Relaxed surfaces of BeNb15Mn16 (Fm-3m)

Miller indices refer to the conventional cell with roughly a = 12.1 Å. A slab's termination, or an adsorbate's site, needn't be the most stable one. Unless it was free, the lattice is the bulk crystal's, which may come from another functional.

A (110) slab (3 Be, 48 Mn and 45 Nb atoms), relaxed in r2SCAN with the first 32 atoms held:
96
Lattice="8.5764 0 0 0 12.1288 0 0 0 25.5681" pbc="T T F"
Be 0 0 11.678
Nb 4.288 0 11.678
Mn 2.152 1.522 11.678
Mn 6.425 1.522 11.678
Nb 0 2.937 11.678
Nb 4.288 3.032 11.678
Mn 2.138 4.552 11.678
Mn 6.438 4.552 11.678
Nb 0 6.064 11.678
Nb 4.288 6.064 11.678
Mn 2.138 7.576 11.678
Mn 6.438 7.576 11.678
Nb 4.288 9.097 11.678
Nb 0 9.192 11.678
Mn 2.152 10.607 11.678
Mn 6.425 10.607 11.678
Nb 2.077 0 13.755
Nb 6.5 0 13.755
Mn 0 1.522 13.83
Mn 4.288 1.512 13.828
Nb 2.144 3.032 13.822
Nb 6.432 3.032 13.822
Mn 4.288 4.543 13.815
Mn 0 4.552 13.817
Mn 0 7.576 13.817
Mn 4.288 7.586 13.815
Nb 2.144 9.097 13.822
Nb 6.432 9.097 13.822
Mn 0 10.607 13.83
Mn 4.288 10.617 13.828
Nb 2.212 6.064 13.89
Nb 6.365 6.064 13.89
Nb 0 3.024 7.331
Nb 0 6.064 7.349
Nb 0 9.105 7.331
Nb 0 0 7.353
Nb 4.288 0 7.403
Nb 4.288 3.091 7.409
Nb 4.288 9.038 7.409
Mn 2.053 4.57 7.548
Mn 6.523 4.57 7.548
Mn 2.053 7.559 7.548
Mn 6.523 7.559 7.548
Mn 2.149 1.524 7.553
Mn 6.427 1.524 7.553
Mn 2.149 10.605 7.553
Mn 6.427 10.605 7.553
Be 4.288 6.064 7.719
Mn 0 1.521 9.498
Mn 4.288 1.511 9.499
Nb 2.126 3.035 9.51
Nb 6.45 3.035 9.51
Mn 0 4.548 9.528
Mn 4.288 4.515 9.536
Nb 2.172 6.064 9.482
Nb 6.404 6.064 9.482
Mn 0 7.581 9.528
Mn 4.288 7.614 9.536
Nb 2.126 9.094 9.51
Nb 6.45 9.094 9.51
Mn 0 10.608 9.498
Mn 4.288 10.618 9.499
Nb 2.079 0 9.579
Nb 6.498 0 9.579
Nb 4.288 0 15.932
Be 4.288 6.064 15.931
Nb 0 0 15.998
Mn 2.155 1.515 15.988
Mn 6.422 1.515 15.988
Nb 0 3.037 15.995
Nb 4.288 3.106 15.969
Mn 2.162 4.546 15.983
Mn 6.414 4.546 15.983
Nb 0 6.064 15.996
Mn 2.162 7.583 15.983
Mn 6.414 7.583 15.983
Nb 4.288 9.023 15.969
Nb 0 9.092 15.995
Mn 2.155 10.614 15.988
Mn 6.422 10.614 15.988
Mn 0 4.589 17.95
Mn 0 7.54 17.95
Mn 0 1.507 17.961
Mn 4.288 1.568 17.951
Mn 4.288 4.504 17.951
Nb 2.306 6.064 18.012
Nb 6.27 6.064 18.012
Mn 4.288 7.625 17.951
Mn 0 10.621 17.961
Mn 4.288 10.561 17.951
Nb 2.19 0 18.14
Nb 6.386 0 18.14
Nb 2.141 3.036 18.143
Nb 6.435 3.036 18.143
Nb 2.141 9.093 18.143
Nb 6.435 9.093 18.143

A (111) slab (2 Be, 32 Mn and 30 Nb atoms), relaxed in r2SCAN with the first 24 atoms held:
64
Lattice="8.5764 0 0 -4.2882 7.4274 0 0 0 27.9721" pbc="T T F"
Nb 0 2.476 11.774
Nb 4.288 2.476 11.774
Nb -2.144 6.189 11.774
Nb 2.144 6.189 11.774
Mn 2.15 1.241 12.647
Mn 6.427 1.241 12.647
Mn 4.288 4.945 12.647
Mn 0 4.952 12.64
Nb 0 0 13.524
Nb -2.077 3.753 13.579
Nb 2.077 3.753 13.579
Nb 0 7.349 13.579
Mn 0 2.467 14.396
Mn 4.288 2.476 14.393
Mn -2.152 6.194 14.396
Mn 2.152 6.194 14.396
Nb 2.144 1.238 15.275
Nb 6.432 1.238 15.275
Be 0 4.952 15.275
Nb 4.288 4.952 15.275
Mn 0 0 16.157
Mn 4.288 0.009 16.153
Mn 2.152 3.709 16.153
Mn 6.425 3.709 16.153
Mn 1.775 1.025 7.733
Mn 6.802 1.025 7.733
Mn 0 4.952 7.672
Mn 4.288 5.378 7.733
Nb 4.288 0.045 8.21
Nb 2.183 3.691 8.21
Nb 6.394 3.691 8.21
Be 0 0 8.777
Mn 0 2.465 9.019
Mn -2.154 6.195 9.019
Mn 2.154 6.195 9.019
Mn 4.288 2.476 9.07
Nb 2.106 1.216 9.964
Nb 6.47 1.216 9.964
Nb 0 4.952 9.955
Nb 4.288 4.995 9.964
Mn -2.143 3.714 10.826
Mn 2.143 3.714 10.826
Mn 0 7.426 10.826
Mn 0 0 11.015
Nb 4.288 2.476 17.034
Nb 0 2.56 16.964
Nb -2.071 6.147 16.964
Nb 2.071 6.147 16.964
Mn 2.14 1.236 17.96
Mn 6.436 1.236 17.96
Mn 0 4.952 17.969
Mn 4.288 4.956 17.96
Nb 0 0 18.765
Nb 4.288 0 18.83
Nb -2.144 3.713 18.83
Nb 2.144 3.713 18.83
Mn 0 2.472 19.544
Mn -2.147 6.191 19.544
Mn 2.147 6.191 19.544
Mn 4.288 2.476 19.574
Nb 2.124 1.226 20.389
Nb 6.453 1.226 20.389
Nb 0 4.952 20.395
Nb 4.288 4.975 20.389

A (100) slab (2 Be, 32 Mn and 30 Nb atoms), relaxed in r2SCAN with the first 32 atoms held:
64
Lattice="8.5764 0 0 0 8.5764 0 0 0 25.3968" pbc="T T F"
Nb 0 0 10.327
Nb 4.288 0 10.422
Nb 2.144 2.144 10.422
Nb 6.432 2.144 10.422
Nb 0 4.288 10.422
Nb 2.144 6.432 10.422
Nb 6.432 6.432 10.422
Nb 4.288 4.288 10.518
Mn 2.138 0 11.942
Mn 6.438 0 11.942
Mn 0 2.138 11.942
Mn 4.288 2.136 11.933
Mn 2.136 4.288 11.933
Mn 6.44 4.288 11.933
Mn 0 6.438 11.942
Mn 4.288 6.44 11.933
Nb 0 0 13.454
Nb 4.288 0 13.454
Nb 2.212 2.212 13.454
Nb 6.365 2.212 13.454
Nb 0 4.288 13.454
Be 4.288 4.288 13.454
Nb 2.212 6.365 13.454
Nb 6.365 6.365 13.454
Mn 2.138 0 14.966
Mn 6.438 0 14.966
Mn 0 2.138 14.966
Mn 4.288 2.136 14.976
Mn 2.136 4.288 14.976
Mn 6.44 4.288 14.976
Mn 0 6.438 14.966
Mn 4.288 6.44 14.976
Nb 4.288 0 7.41
Nb 2.051 2.051 7.447
Nb 6.526 2.051 7.447
Nb 0 4.288 7.41
Nb 2.051 6.526 7.447
Nb 6.526 6.526 7.447
Nb 4.288 4.288 7.472
Be 0 0 7.737
Mn 2.136 0 8.821
Mn 6.44 0 8.821
Mn 0 2.136 8.821
Mn 4.288 2.145 8.827
Mn 2.145 4.288 8.827
Mn 6.431 4.288 8.827
Mn 0 6.44 8.821
Mn 4.288 6.431 8.827
Nb 4.288 4.288 16.193
Nb 2.126 2.126 16.544
Nb 6.45 2.126 16.544
Nb 2.126 6.45 16.544
Nb 6.45 6.45 16.544
Nb 0 0 16.575
Nb 4.288 0 16.597
Nb 0 4.288 16.597
Mn 2.184 0 17.838
Mn 6.392 0 17.838
Mn 0 2.184 17.838
Mn 0 6.392 17.838
Mn 4.288 2.563 17.89
Mn 2.563 4.288 17.89
Mn 6.013 4.288 17.89
Mn 4.288 6.013 17.89

A (331) slab (4 Be, 64 Mn and 60 Nb atoms), relaxed in r2SCAN with the first 48 atoms held:
128
Lattice="8.5764 0 0 4.2882 18.6918 0 0 0 25.9979" pbc="T T F"
Mn 4.288 1.965 11.244
Mn 8.576 1.975 11.244
Mn 6.427 11.317 11.237
Mn 10.726 11.317 11.237
Nb 2.077 0.476 11.52
Nb 6.5 0.476 11.52
Nb 4.288 9.745 11.608
Nb 8.576 9.838 11.586
Mn 2.136 8.367 11.932
Mn 6.44 8.367 11.932
Mn 4.288 17.704 11.942
Mn 8.576 17.713 11.938
Be 4.288 6.886 12.281
Nb 8.576 6.886 12.281
Nb 6.432 16.232 12.281
Nb 10.72 16.232 12.281
Mn 2.136 5.406 12.63
Mn 6.44 5.406 12.63
Mn 4.288 14.751 12.625
Mn 8.576 14.76 12.62
Nb 8.576 3.935 12.977
Nb 4.288 4.028 12.955
Nb 6.5 13.297 13.043
Nb 10.653 13.297 13.043
Mn 2.15 2.456 13.326
Mn 6.427 2.456 13.326
Mn 4.288 11.808 13.318
Mn 8.576 11.798 13.319
Nb 4.288 0.984 13.673
Nb 8.576 0.984 13.673
Nb 6.432 10.33 13.673
Nb 10.72 10.33 13.673
Mn 4.288 8.861 14.027
Mn 8.576 8.851 14.027
Mn 6.438 18.204 14.02
Mn 10.715 18.204 14.02
Nb 2.212 7.363 14.303
Nb 6.365 7.363 14.303
Nb 8.576 16.631 14.39
Nb 4.288 16.724 14.368
Mn 4.288 5.899 14.725
Mn 8.576 5.908 14.721
Mn 6.425 15.254 14.715
Mn 10.728 15.254 14.715
Nb 2.144 4.427 15.064
Nb 6.432 4.427 15.064
Nb 4.288 13.773 15.064
Be 8.576 13.773 15.064
Nb 4.286 8.797 7.568
Nb 8.578 8.781 7.561
Mn 2.163 7.38 7.977
Mn 6.411 7.386 7.974
Nb 4.283 5.847 8.088
Nb 6.37 15.023 8.1
Mn 7.923 16.85 8.062
Nb 8.576 5.833 8.155
Nb 10.716 15.182 8.199
Mn 4.852 17.108 8.236
Mn 2.131 4.408 8.625
Mn 6.439 4.441 8.613
Mn 4.229 13.73 8.626
Mn 8.599 13.752 8.607
Nb 6.403 12.194 8.733
Nb 10.732 12.261 8.709
Nb 8.587 2.843 8.821
Nb 4.28 2.91 8.76
Mn 4.282 10.759 9.226
Mn 8.573 10.751 9.193
Mn 2.143 1.298 9.278
Mn 6.422 1.468 9.295
Nb 4.38 0.014 9.492
Nb 6.433 9.335 9.478
Nb 10.717 9.35 9.474
Mn 6.314 17.382 9.559
Be 8.489 0.075 9.771
Mn 8.577 7.836 9.82
Mn 4.286 7.856 9.819
Mn 10.746 17.171 9.828
Nb 8.53 15.753 10.142
Nb 4.269 15.787 10.16
Nb 2.214 6.394 10.257
Nb 6.36 6.395 10.256
Mn 4.285 4.881 10.51
Mn 8.576 4.898 10.521
Mn 6.412 14.224 10.508
Mn 10.707 14.254 10.494
Nb 2.154 3.419 10.87
Nb 6.422 3.428 10.868
Nb 4.275 12.767 10.909
Nb 8.577 12.777 10.863
Mn 8.577 3.016 15.334
Mn 4.288 2.967 15.429
Mn 6.442 12.306 15.415
Mn 10.71 12.304 15.417
Nb 8.576 10.906 15.728
Nb 2.124 1.501 15.786
Nb 6.453 1.5 15.787
Nb 4.288 10.828 15.782
Mn 4.288 0.037 16.125
Mn 6.442 9.355 16.14
Mn 10.711 9.355 16.14
Mn 8.579 0.028 16.442
Nb 8.576 7.869 16.418
Nb 4.289 7.854 16.488
Nb 6.511 17.195 16.514
Nb 10.644 17.196 16.512
Mn 8.577 15.706 16.639
Mn 2.116 6.444 16.734
Mn 6.461 6.444 16.734
Mn 4.29 15.785 16.669
Nb 6.561 14.243 17.05
Nb 10.592 14.247 17.05
Nb 4.288 4.963 17.24
Nb 8.577 4.957 17.18
Mn 2.22 3.408 17.308
Mn 6.357 3.408 17.307
Mn 8.576 12.724 17.34
Mn 4.286 12.795 17.32
Be 8.576 2.327 17.489
Nb 4.289 2.028 17.749
Mn 1.445 0.561 17.847
Mn 7.134 0.559 17.847
Nb 6.443 11.341 17.864
Nb 10.71 11.344 17.864
Mn 4.287 9.793 18.011
Mn 8.576 9.842 17.989
Nb 2.108 8.392 18.385
Nb 6.47 8.392 18.386
